Relaxed crystal structures

Zr5Si3 (P63/mcm), relaxed in PBEsol:
{"group": "P6_3/mcm", "cell": {"a": 7.933, "c": 5.51}, "sites": [["Zr", "4d", "1/3", "2/3", 0], ["Zr", "6g", 0.2532, 0, 0.25], ["Si", "6g", 0.6102, 0, 0.25]]}

Th5Pb3 (P63/mcm), relaxed in r2SCAN:
{"group": "P6_3/mcm", "cell": {"a": 9.545, "c": 6.528}, "sites": [["Th", "4d", "1/3", "2/3", 0], ["Th", "6g", 0.2548, 0, 0.25], ["Pb", "6g", 0.6141, 0, 0.25]]}

Er5Pt3 (P63/mcm), relaxed in r2SCAN:
{"group": "P6_3/mcm", "cell": {"a": 8.333, "c": 6.052}, "sites": [["Er", "4d", "1/3", "2/3", 0], ["Er", "6g", 0.2462, 0, 0.25], ["Pt", "6g", 0.6049, 0, 0.25]]}

Dy5Tl3 (P63/mcm), relaxed in r2SCAN:
{"group": "P6_3/mcm", "cell": {"a": 8.959, "c": 6.639}, "sites": [["Dy", "4d", "1/3", "2/3", 0], ["Dy", "6g", 0.2367, 0, 0.25], ["Tl", "6g", 0.5976, 0, 0.25]]}
